Relaxed structures: monolayer HfS2 on Zr(0001)

The learned potential PET-MAD placed the sheet on the contact. DFT then relaxed the sheet and the contact's outer planes.

The sheet on a slab of the contact (Hf7S14Zr36), relaxed in r2SCAN+rVV10:
57
Lattice="-1.8166 9.4394 0 -7.2665 -6.2929 0 0 0 26.7158" pbc="T T F"
Zr -6.661 -4.545 7.009
Zr -4.239 -2.447 7.009
Zr -7.267 -1.398 7.009
Zr -1.817 -0.35 7.009
Zr -4.844 0.699 7.009
Zr -7.872 1.748 7.009
Zr -2.422 2.797 7.009
Zr -5.45 3.846 7.009
Zr -3.028 5.943 7.009
Zr -4.844 -4.195 9.463
Zr -2.422 -2.098 9.463
Zr -5.45 -1.049 9.463
Zr 0 0 9.463
Zr -3.028 1.049 9.463
Zr -6.055 2.098 9.463
Zr -0.606 3.147 9.463
Zr -3.633 4.195 9.463
Zr -1.211 6.293 9.463
Zr -6.661 -4.545 12.097
Zr -4.239 -2.447 12.097
Zr -7.267 -1.398 12.097
Zr -1.817 -0.35 12.097
Zr -4.844 0.699 12.097
Zr -7.872 1.748 12.097
Zr -2.422 2.797 12.097
Zr -5.45 3.846 12.097
Zr -3.028 5.943 12.097
Zr -0.606 3.145 14.511
Zr -8.359 0.063 14.585
Zr -3.143 1.115 14.584
Zr -6.663 5.106 14.585
Zr -5.34 -1.142 14.662
Zr -0.133 -0.053 14.662
Zr -3.61 4.333 14.663
Zr -6.055 2.095 14.889
Zr -4.239 7.339 15.257
S -4.496 -2.95 16.643
S -2.12 0.119 16.643
S -2.467 5.967 16.642
S -6.33 0.08 16.685
S -4.173 2.863 16.686
S -7.662 3.34 16.686
S -0.605 3.141 17.019
Hf -4.089 -0.949 17.998
Hf -4.403 5.318 17.998
Hf -2.406 8.205 17.997
Hf -6.055 2.094 18.311
Hf -5.982 -4.08 18.432
Hf -8.012 -1.049 18.43
Hf -2.355 1.971 18.434
S -4.238 7.338 19.477
S -5.972 -1.93 19.636
S -0.499 0.886 19.636
S -2.612 4.179 19.636
S -4.278 0.987 19.664
S -7.902 1.107 19.663
S -5.986 4.187 19.663

The sheet on a slab of the contact (Hf7S14Zr45), relaxed in r2SCAN+rVV10:
66
Lattice="-1.8166 9.4394 0 -7.2665 -6.2929 0 0 0 29.3196" pbc="T T F"
Zr -4.844 -4.195 7.026
Zr -2.422 -2.098 7.026
Zr -5.45 -1.049 7.026
Zr 0 0 7.026
Zr -3.028 1.049 7.026
Zr -6.055 2.098 7.026
Zr -0.606 3.147 7.026
Zr -3.633 4.195 7.026
Zr -1.211 6.293 7.026
Zr -6.661 -4.545 9.477
Zr -4.239 -2.447 9.477
Zr -7.267 -1.398 9.477
Zr -1.817 -0.35 9.477
Zr -4.844 0.699 9.477
Zr -7.872 1.748 9.477
Zr -2.422 2.797 9.477
Zr -5.45 3.846 9.477
Zr -3.028 5.943 9.477
Zr -4.844 -4.195 12.104
Zr -2.422 -2.098 12.104
Zr -5.45 -1.049 12.104
Zr 0 0 12.104
Zr -3.028 1.049 12.104
Zr -6.055 2.098 12.104
Zr -0.606 3.147 12.104
Zr -3.633 4.195 12.104
Zr -1.211 6.293 12.104
Zr -6.661 -4.545 14.697
Zr -4.239 -2.447 14.697
Zr -7.267 -1.398 14.697
Zr -1.817 -0.35 14.697
Zr -4.844 0.699 14.697
Zr -7.872 1.748 14.697
Zr -2.422 2.797 14.697
Zr -5.45 3.846 14.697
Zr -3.028 5.943 14.697
Zr -4.846 -4.194 17.116
Zr -5.336 -0.99 17.182
Zr -0.108 0.069 17.182
Zr -3.64 4.067 17.18
Zr -7.848 -3.015 17.252
Zr -6.183 2.054 17.251
Zr -4.138 7.253 17.25
Zr -3.028 1.049 17.462
Zr -1.212 6.292 17.816
S -6.716 -1.376 19.231
S -8.17 2.212 19.235
S -3.285 5.45 19.236
S -3.305 -0.957 19.275
S -1.152 1.808 19.276
S -4.626 2.292 19.277
S -6.658 5.237 19.617
Hf -6.639 0.858 20.582
Hf -1.383 4.268 20.584
Hf -2.878 7.452 20.584
Hf -3.029 1.045 20.913
Hf -6.595 -5.372 21.025
Hf -4.987 -2.095 21.017
Hf -4.769 4.313 21.029
S -1.211 6.291 22.059
S -6.854 -3.161 22.222
S -6.555 2.982 22.226
S -4.761 6.466 22.224
S -1.249 -0.058 22.26
S -4.874 0.055 22.258
S -2.96 3.139 22.259
